Relaxed surfaces of CuHgPd2 (P4/mmm)

Miller indices refer to the conventional cell with roughly a = 3.0 Å, c = 6.7 Å. A slab's termination, or an adsorbate's site, needn't be the most stable one. Unless it was free, the lattice is the bulk crystal's, which may come from another functional.

A (001) slab (4 Cu, 4 Hg and 8 Pd atoms), relaxed in r2SCAN:
16
Lattice="4.3005 0 0 0 4.3005 0 0 0 27.5258" pbc="T T F"
Hg 0 0 7.32
Pd 2.15 0 9.048
Pd 0 2.15 9.048
Cu 0 0 10.469
Cu 2.15 2.15 10.47
Pd 2.15 0 11.934
Pd 0 2.15 11.934
Hg 0 0 13.768
Hg 2.15 2.15 13.758
Pd 2.15 0 15.592
Pd 0 2.15 15.592
Cu 0 0 17.056
Cu 2.15 2.15 17.057
Pd 2.15 0 18.477
Pd 0 2.15 18.477
Hg 2.15 2.15 20.206

A (001) slab (2 Cu, 2 Hg and 4 Pd atoms), relaxed in r2SCAN with the first 3 atoms held:
8
Lattice="3.0409 0 0 0 3.0409 0 0 0 25.6721" pbc="T T F"
Hg 0 0 11.909
Pd 1.52 1.52 13.763
Cu 0 0 15.221
Pd 1.52 1.52 7.228
Cu 0 0 8.602
Pd 1.52 1.52 10.069
Pd 1.52 1.52 16.694
Hg 0 0 18.55

A (110) slab (7 Cu, 7 Hg and 14 Pd atoms), relaxed in r2SCAN:
28
Lattice="4.3005 0 0 0 6.6229 0 0 0 27.1814" pbc="T T F"
Hg 0 3.311 6.878
Cu 0 0 7.221
Pd 2.15 1.468 7.246
Pd 2.15 5.155 7.246
Cu 2.15 0 9.335
Pd 0 1.484 9.29
Hg 2.15 3.311 9.279
Pd 0 5.139 9.29
Cu 0 0 11.433
Hg 0 3.311 11.437
Pd 2.15 1.467 11.451
Pd 2.15 5.156 11.451
Cu 2.15 0 13.591
Pd 0 1.46 13.591
Hg 2.15 3.311 13.591
Pd 0 5.163 13.591
Cu 0 0 15.748
Pd 2.15 1.467 15.73
Hg 0 3.311 15.745
Pd 2.15 5.156 15.73
Cu 2.15 0 17.847
Pd 0 1.484 17.891
Hg 2.15 3.311 17.903
Pd 0 5.139 17.891
Pd 2.15 1.468 19.936
Pd 2.15 5.155 19.936
Cu 0 0 19.96
Hg 0 3.311 20.303

A (102) slab (7 Cu, 7 Hg and 14 Pd atoms), relaxed in r2SCAN:
28
Lattice="3.0409 0 0 0 8.9917 0 0 0 27.9865" pbc="T T F"
Hg 0 2.423 7.069
Pd 1.52 0.002 7.26
Cu 0 6.859 7.365
Pd 1.52 4.754 7.477
Pd 1.52 6.969 9.427
Hg 0 0.399 9.526
Cu 0 4.871 9.535
Pd 1.52 2.764 9.601
Pd 1.52 4.919 11.632
Cu 0 2.814 11.712
Hg 0 7.32 11.782
Pd 1.52 0.715 11.885
Pd 1.52 2.866 13.829
Cu 0 0.765 13.993
Hg 0 5.26 13.993
Pd 1.52 7.655 14.157
Pd 1.52 0.814 16.102
Hg 0 3.201 16.204
Cu 0 7.707 16.275
Pd 1.52 5.602 16.354
Pd 1.52 7.757 18.385
Hg 0 1.13 18.46
Cu 0 5.65 18.451
Pd 1.52 3.552 18.56
Pd 1.52 5.767 20.509
Cu 0 3.662 20.622
Pd 1.52 1.527 20.726
Hg 0 8.098 20.917

A (101) slab (12 Cu, 12 Hg and 24 Pd atoms), relaxed in r2SCAN:
48
Lattice="3.0409 0 0 0 14.5753 0 0 0 30.8611" pbc="T T F"
Cu 0 14.46 7.467
Pd 1.52 12.504 8.046
Hg 0 2.923 8.235
Pd 1.52 5.23 8.158
Hg 0 10.185 8.261
Pd 1.52 7.953 9.084
Pd 1.52 0.78 9.254
Cu 0 13.331 9.947
Cu 0 6.053 10.016
Pd 1.52 11.311 10.631
Pd 1.52 4.04 10.666
Hg 0 9.008 11.184
Hg 0 1.804 11.348
Pd 1.52 14.025 11.931
Pd 1.52 6.726 11.966
Cu 0 12.033 12.607
Cu 0 4.738 12.656
Pd 1.52 10.062 13.349
Pd 1.52 2.812 13.506
Hg 0 0.485 14.084
Hg 0 7.794 14.064
Pd 1.52 5.451 14.649
Pd 1.52 12.703 14.614
Cu 0 10.733 15.355
Cu 0 3.517 15.506
Pd 1.52 1.546 16.247
Pd 1.52 8.799 16.212
Hg 0 6.456 16.798
Hg 0 13.765 16.777
Pd 1.52 11.438 17.355
Pd 1.52 4.188 17.512
Cu 0 9.512 18.205
Cu 0 2.217 18.254
Pd 1.52 0.224 18.93
Pd 1.52 7.523 18.895
Hg 0 12.446 19.513
Hg 0 5.242 19.678
Pd 1.52 2.938 20.23
Pd 1.52 10.21 20.195
Cu 0 8.197 20.845
Cu 0 0.919 20.914
Pd 1.52 13.469 21.607
Pd 1.52 6.297 21.777
Hg 0 4.065 22.6
Hg 0 11.326 22.626
Pd 1.52 9.02 22.704
Pd 1.52 1.746 22.815
Cu 0 14.365 23.394
